Relaxed structures: Fm-3m BaO(100) on F-43m GaN(100)

5 cells of BaO(100) on 8 of GaN(100), with [031] along [001]; the film is strained by +3.1% and +3.1% in the plane and −1.7% along its normal. The learned potential PET-MAD placed the film on the substrate, for up to three pairs of terminations. DFT then relaxed up to 6 Å on each side of the interface, with the rest of the substrate held and the rest of the film rigid, and the same atoms of each slab alone.

The interface (35 Ba, 72 Ga, 72 N and 35 O atoms), relaxed in r2SCAN+rVV10:
214
Lattice="6.359 6.359 0 -6.359 6.359 0 0 0 50.4" pbc="T T F"
Ga -1.588 4.769 6.503
Ga -4.768 7.948 6.503
Ga 1.591 7.948 6.503
Ga -1.588 11.128 6.503
N -0.079 1.592 7.065
N -3.258 4.771 7.065
N 0.078 4.771 7.071
N 3.101 4.771 7.065
N -3.102 7.95 7.071
N -0.079 7.951 7.065
N 3.257 7.95 7.071
N 0.078 11.13 7.071
Ga -0.001 0.003 8.197
Ga -3.18 3.183 8.197
Ga 0.001 3.18 8.197
Ga 3.179 3.183 8.197
Ga -3.178 6.36 8.197
Ga -0.001 6.362 8.197
Ga 3.181 6.36 8.197
Ga 0.001 9.539 8.197
N -1.589 3.177 9.326
N 1.59 3.185 9.327
N -4.769 6.357 9.326
N -1.59 6.364 9.327
N 1.59 6.356 9.326
N 4.769 6.364 9.327
N -1.589 9.536 9.326
N 1.59 9.544 9.327
Ga -1.589 1.591 10.448
Ga 1.59 1.591 10.447
Ga -4.769 4.77 10.448
Ga -1.589 4.771 10.447
Ga 1.591 4.77 10.448
Ga 4.77 4.771 10.447
Ga -1.589 7.95 10.448
Ga 1.59 7.95 10.447
N 0 1.59 11.566
N -3.179 4.769 11.566
N 0 4.769 11.566
N 3.179 4.769 11.566
N -3.179 7.949 11.566
N 0 7.949 11.566
N 3.179 7.949 11.566
N 0 11.128 11.566
Ga 0 0 12.69
Ga -3.18 3.18 12.69
Ga 0 3.179 12.69
Ga 3.179 3.179 12.69
Ga -3.179 6.359 12.69
Ga 0 6.359 12.69
Ga 3.179 6.359 12.69
Ga 0 9.539 12.69
N -1.59 3.18 13.815
N 1.59 3.179 13.815
N -4.769 6.359 13.815
N -1.59 6.359 13.815
N 1.59 6.359 13.815
N 4.769 6.359 13.815
N -1.59 9.539 13.815
N 1.59 9.539 13.815
Ga -1.59 1.59 14.939
Ga 1.59 1.59 14.939
Ga -4.769 4.769 14.939
Ga -1.59 4.769 14.939
Ga 1.59 4.769 14.939
Ga 4.769 4.769 14.939
Ga -1.59 7.949 14.939
Ga 1.59 7.949 14.939
N 0 1.59 16.063
N -3.179 4.769 16.063
N 0 4.769 16.063
N 3.179 4.769 16.063
N -3.179 7.949 16.063
N 0 7.949 16.063
N 3.179 7.949 16.063
N 0 11.128 16.063
Ga 0 0 17.187
Ga -3.179 3.18 17.187
Ga 0 3.179 17.187
Ga 3.18 3.18 17.187
Ga -3.179 6.359 17.187
Ga 0 6.359 17.187
Ga 3.179 6.359 17.187
Ga 0 9.539 17.187
N -1.59 3.18 18.311
N 1.59 3.179 18.311
N -4.769 6.359 18.311
N -1.59 6.359 18.311
N 1.59 6.359 18.311
N 4.769 6.359 18.311
N -1.59 9.539 18.311
N 1.59 9.539 18.311
Ga -1.59 1.59 19.435
Ga 1.59 1.59 19.435
Ga -4.769 4.769 19.435
Ga -1.59 4.769 19.435
Ga 1.59 4.769 19.435
Ga 4.769 4.769 19.435
Ga -1.59 7.949 19.435
Ga 1.59 7.949 19.435
N -0.008 1.607 20.55
N 3.172 4.768 20.55
N -3.173 7.949 20.55
N -3.17 4.774 20.562
N -0.004 4.787 20.56
N 0.004 7.93 20.561
N 3.17 7.945 20.562
N 0.008 11.112 20.55
Ga 0 0 21.638
Ga -3.18 3.18 21.681
Ga -0.028 3.201 21.674
Ga 3.18 3.179 21.667
Ga 3.135 6.344 21.679
Ga -3.135 6.374 21.68
Ga 0 6.358 21.715
Ga 0.027 9.517 21.673
N 4.751 6.297 22.727
N -4.751 6.421 22.727
N -1.613 3.185 22.827
N 1.57 3.228 22.757
N -1.57 9.49 22.757
N 1.612 9.531 22.826
N -1.566 6.361 22.874
N 1.566 6.356 22.873
Ga -4.807 4.857 23.82
Ga 4.808 7.861 23.822
Ga 1.625 1.669 23.862
Ga -1.624 11.049 23.861
Ga 1.492 4.732 23.991
Ga -1.667 4.778 24.017
Ga 1.667 7.939 24.017
Ga -1.492 7.986 23.989
N -0.06 11.321 24.949
N 0.061 1.401 24.953
N 3.125 4.614 25.01
N -3.123 8.1 25.01
N -3.337 4.805 25.149
N 3.337 7.91 25.147
N -0.119 4.608 25.209
N 0.119 8.115 25.206
Ga -0.5 2.882 25.818
Ga 3.541 6.185 25.784
Ga -3.545 6.531 25.786
Ga 0.502 9.841 25.814
Ba -0.001 0.003 27.412
Ba -1.559 8.455 27.448
Ba 1.559 4.277 27.46
O 3.73 5.864 27.64
O -3.734 6.856 27.64
O -0.71 2.672 27.663
O 0.696 10.049 27.662
Ba -2.1 4.827 27.799
Ba 2.131 7.922 27.794
O 0.011 6.37 28.073
O 1.438 3.831 30.349
Ba 3.849 5.086 30.345
Ba -3.839 7.632 30.344
O 0.006 0.012 30.449
Ba -1.211 2.454 30.384
O -2.545 4.975 30.411
O 2.562 7.792 30.412
O -1.424 8.916 30.356
Ba 1.214 10.276 30.381
Ba 0.007 6.374 30.523
Ba 0.004 0.007 33.086
O -1.268 2.551 33.086
Ba 1.276 3.823 33.086
Ba -2.539 5.095 33.086
O 3.82 5.095 33.086
O 0.004 6.366 33.086
O -3.811 7.638 33.086
Ba 2.548 7.638 33.086
Ba -1.268 8.91 33.086
O 1.276 10.182 33.086
O 0.004 0.007 35.798
Ba -1.268 2.551 35.798
O 1.276 3.823 35.798
O -2.539 5.095 35.798
Ba 3.82 5.095 35.798
Ba 0.004 6.366 35.798
Ba -3.811 7.638 35.798
O 2.548 7.638 35.798
O -1.268 8.91 35.798
Ba 1.276 10.182 35.798
Ba 0.004 0.007 38.509
O -1.268 2.551 38.509
Ba 1.276 3.823 38.509
Ba -2.539 5.095 38.509
O 3.82 5.095 38.509
O 0.004 6.366 38.509
O -3.811 7.638 38.509
Ba 2.548 7.638 38.509
Ba -1.268 8.91 38.509
O 1.276 10.182 38.509
Ba -1.265 2.556 41.239
Ba 3.823 5.099 41.239
Ba 0.007 6.371 41.239
Ba -3.808 7.643 41.239
Ba 1.279 10.187 41.239
O 1.262 3.821 41.294
O -2.554 5.093 41.294
O 6.349 6.365 41.294
O 2.533 7.636 41.294
O -1.282 8.908 41.294
O -1.27 2.535 43.787
O 3.817 5.079 43.787
O 0.002 6.351 43.787
O -3.813 7.622 43.787
O 1.274 10.166 43.787
Ba 0.001 0.007 43.9
Ba 1.272 3.822 43.9
Ba -2.543 5.094 43.9
Ba 2.544 7.638 43.9
Ba -1.271 8.909 43.9

The strained slab of Fm-3m BaO(100) alone (35 Ba and 35 O atoms), relaxed in r2SCAN+rVV10:
70
Lattice="6.359 6.359 0 -6.359 6.359 0 0 0 30.24" pbc="T T F"
Ba 1.233 3.838 7.037
Ba -2.583 5.11 7.036
Ba 6.32 6.382 7.035
Ba 2.504 7.654 7.037
Ba -1.311 8.926 7.036
O -1.073 2.486 7.151
O 4.015 5.03 7.151
O 0.2 6.302 7.151
O -3.616 7.573 7.151
O 1.47 10.118 7.151
O 0.007 0.007 9.632
O 1.279 3.823 9.631
O -2.535 5.095 9.631
O 2.551 7.638 9.632
O -1.265 8.911 9.631
Ba -1.297 2.562 9.695
Ba 3.79 5.106 9.694
Ba -0.027 6.376 9.694
Ba -3.841 7.65 9.693
Ba 1.245 10.194 9.693
Ba 0.004 0.008 12.415
O -1.268 2.551 12.415
Ba 1.276 3.823 12.415
Ba -2.54 5.095 12.415
O 3.819 5.095 12.415
O 0.004 6.367 12.415
O -3.811 7.639 12.415
Ba 2.548 7.639 12.415
Ba -1.268 8.911 12.415
O 1.276 10.182 12.415
O 0.004 0.008 15.127
Ba -1.268 2.551 15.127
O 1.276 3.823 15.127
O -2.54 5.095 15.127
Ba 3.819 5.095 15.127
Ba 0.004 6.367 15.127
Ba -3.811 7.639 15.127
O 2.548 7.639 15.127
O -1.268 8.911 15.127
Ba 1.276 10.182 15.127
Ba 0.004 0.008 17.838
O -1.268 2.551 17.838
Ba 1.276 3.823 17.838
Ba -2.54 5.095 17.838
O 3.819 5.095 17.838
O 0.004 6.367 17.838
O -3.811 7.639 17.838
Ba 2.548 7.639 17.838
Ba -1.268 8.911 17.838
O 1.276 10.182 17.838
Ba -1.265 2.556 20.567
O 1.261 3.822 20.623
O -2.554 5.094 20.623
Ba 3.822 5.1 20.567
Ba 0.007 6.372 20.567
O 6.349 6.365 20.623
Ba -3.808 7.643 20.567
O 2.533 7.637 20.623
O -1.282 8.909 20.623
Ba 1.279 10.187 20.567
O -1.27 2.536 23.116
O 3.817 5.079 23.116
O 0.002 6.351 23.116
O -3.814 7.623 23.116
O 1.273 10.167 23.116
Ba 0 0.008 23.229
Ba 1.272 3.823 23.229
Ba -2.543 5.095 23.229
Ba 2.544 7.638 23.229
Ba -1.272 8.91 23.229

The interface (35 Ba, 72 Ga, 72 N and 35 O atoms), relaxed in r2SCAN+rVV10:
214
Lattice="6.359 6.359 0 -6.359 6.359 0 0 0 53.76" pbc="T T F"
N -0.064 1.591 7.265
N -3.243 4.771 7.265
N 3.116 4.771 7.265
N -0.064 7.95 7.265
Ga 0.005 0.264 8.476
Ga 0.005 2.916 8.481
Ga -3.174 3.443 8.476
Ga 3.185 3.443 8.476
Ga -3.174 6.096 8.481
Ga 3.185 6.096 8.481
Ga 0.005 6.623 8.476
Ga 0.005 9.275 8.481
N -1.59 3.185 9.583
N 1.591 3.177 9.584
N -4.769 6.364 9.583
N -1.588 6.356 9.584
N 1.59 6.364 9.583
N 4.771 6.356 9.584
N -1.59 9.544 9.583
N 1.591 9.536 9.584
Ga -1.572 4.77 10.721
Ga 1.573 4.77 10.716
Ga -4.752 7.95 10.721
Ga -1.607 7.949 10.716
Ga 1.608 7.95 10.721
Ga 4.752 7.949 10.716
Ga -1.572 11.129 10.721
Ga 1.573 11.129 10.716
N -0.001 1.59 11.823
N -3.18 4.77 11.823
N 0.001 4.77 11.838
N 3.179 4.77 11.823
N -3.179 7.949 11.838
N -0.001 7.949 11.823
N 3.18 7.949 11.838
N 0.001 11.129 11.838
Ga 0 0 12.958
Ga -3.18 3.18 12.958
Ga 0 3.179 12.958
Ga 3.179 3.179 12.958
Ga -3.179 6.359 12.958
Ga 0 6.359 12.958
Ga 3.179 6.359 12.958
Ga 0 9.539 12.958
N -1.59 3.18 14.082
N 1.59 3.179 14.082
N -4.769 6.359 14.082
N -1.59 6.359 14.082
N 1.59 6.359 14.082
N 4.769 6.359 14.082
N -1.59 9.539 14.082
N 1.59 9.539 14.082
Ga -1.59 1.59 15.206
Ga 1.59 1.59 15.206
Ga -4.769 4.769 15.206
Ga -1.59 4.769 15.206
Ga 1.59 4.769 15.206
Ga 4.769 4.769 15.206
Ga -1.59 7.949 15.206
Ga 1.59 7.949 15.206
N 0 1.59 16.33
N -3.179 4.769 16.33
N 0 4.769 16.33
N 3.179 4.769 16.33
N -3.179 7.949 16.33
N 0 7.949 16.33
N 3.179 7.949 16.33
N 0 11.128 16.33
Ga 0 0 17.454
Ga -3.179 3.18 17.454
Ga 0 3.179 17.454
Ga 3.18 3.18 17.454
Ga -3.179 6.359 17.454
Ga 0 6.359 17.454
Ga 3.179 6.359 17.454
Ga 0 9.539 17.454
N -1.59 3.18 18.578
N 1.59 3.179 18.578
N -4.769 6.359 18.578
N -1.59 6.359 18.578
N 1.59 6.359 18.578
N 4.769 6.359 18.578
N -1.59 9.539 18.578
N 1.59 9.539 18.578
Ga -1.59 1.59 19.703
Ga 1.59 1.59 19.703
Ga -4.769 4.769 19.703
Ga -1.59 4.769 19.703
Ga 1.59 4.769 19.703
Ga 4.769 4.769 19.703
Ga -1.59 7.949 19.703
Ga 1.59 7.949 19.703
N 0 1.59 20.827
N -3.179 4.769 20.827
N 0 4.769 20.827
N 3.179 4.769 20.827
N -3.179 7.949 20.827
N 0 7.949 20.827
N 3.179 7.949 20.827
N 0 11.128 20.827
Ga -0.004 3.172 21.949
Ga 3.186 3.189 21.95
Ga -3.181 6.358 21.944
Ga 0.005 6.36 21.944
Ga -6.349 6.357 21.955
Ga 3.17 6.359 21.956
Ga -0.004 9.548 21.951
Ga 3.184 9.531 21.951
N -1.589 3.137 23.073
N 1.591 3.178 23.05
N -4.757 6.355 23.069
N -1.588 6.359 23.059
N 1.579 6.362 23.072
N 4.77 6.356 23.078
N 1.59 9.541 23.054
N -1.589 9.584 23.075
Ga -4.733 4.752 24.193
Ga -1.585 4.756 24.16
Ga 1.554 4.756 24.183
Ga 4.771 4.817 24.239
Ga 4.777 7.9 24.231
Ga -4.731 7.961 24.182
Ga -1.593 7.964 24.159
Ga 1.551 7.968 24.189
N 0.058 1.549 25.337
N -3.158 4.733 25.296
N -0.012 4.742 25.291
N 3.126 4.805 25.34
N 3.137 7.916 25.328
N -3.165 7.974 25.29
N -0.023 7.988 25.289
N 0.051 11.161 25.351
Ga -2.907 3.165 26.366
Ga -0.232 3.176 26.363
Ga -5.817 6.357 26.431
Ga 2.655 6.371 26.417
Ga -2.951 9.538 26.371
Ga -0.273 9.54 26.38
Ga -2.881 6.346 26.549
Ga -0.287 6.377 26.549
N -1.569 2.882 27.573
N -4.451 6.377 27.614
N 1.292 6.408 27.594
N -1.616 9.788 27.591
Ba -3.387 7.114 30.022
Ba -0.836 2.013 30.08
Ba 4.3 4.501 30.085
Ba 0.503 5.837 30.084
Ba 1.765 9.662 30.13
O 1.724 3.211 30.324
O -2.161 4.577 30.437
O 3.104 7.116 30.417
O -0.744 8.312 30.445
O 0.371 12.052 30.429
O 1.758 9.651 32.846
O -0.803 2.039 32.924
Ba 1.743 3.274 32.852
O 4.283 4.516 32.932
Ba -2.055 4.584 32.876
O 0.508 5.832 32.943
O -3.372 7.109 32.932
Ba 3.034 7.091 32.877
Ba -0.81 8.365 32.875
Ba 0.478 12.199 32.872
Ba -0.79 2.015 35.587
O 1.754 3.286 35.587
O -2.062 4.558 35.587
Ba 4.297 4.558 35.587
Ba 0.482 5.83 35.587
Ba -3.333 7.102 35.587
O 3.026 7.102 35.587
O -0.79 8.374 35.587
Ba 1.754 9.645 35.587
O 0.482 12.189 35.587
O -0.79 2.015 38.299
Ba 1.754 3.286 38.299
Ba -2.062 4.558 38.299
O 4.297 4.558 38.299
O 0.482 5.83 38.299
O -3.333 7.102 38.299
Ba 3.026 7.102 38.299
Ba -0.79 8.374 38.299
O 1.754 9.645 38.299
Ba 0.482 12.189 38.299
Ba -0.79 2.015 41.011
O 1.754 3.286 41.011
O -2.062 4.558 41.011
Ba 4.297 4.558 41.011
Ba 0.482 5.83 41.011
Ba -3.333 7.102 41.011
O 3.026 7.102 41.011
O -0.79 8.374 41.011
Ba 1.754 9.645 41.011
O 0.482 12.189 41.011
Ba 1.757 3.291 43.74
Ba -2.059 4.563 43.74
Ba 3.029 7.106 43.74
Ba -0.787 8.378 43.74
Ba 0.485 12.194 43.74
O -0.804 2.013 43.795
O 4.283 4.557 43.795
O 0.468 5.828 43.795
O -3.348 7.1 43.795
O 1.739 9.644 43.795
O 1.751 3.271 46.288
O -2.064 4.543 46.288
O 3.023 7.086 46.288
O -0.792 8.358 46.288
O 0.48 12.173 46.288
Ba -0.794 2.014 46.402
Ba 4.294 4.558 46.402
Ba 0.478 5.83 46.402
Ba -3.337 7.101 46.402
Ba 1.75 9.645 46.402
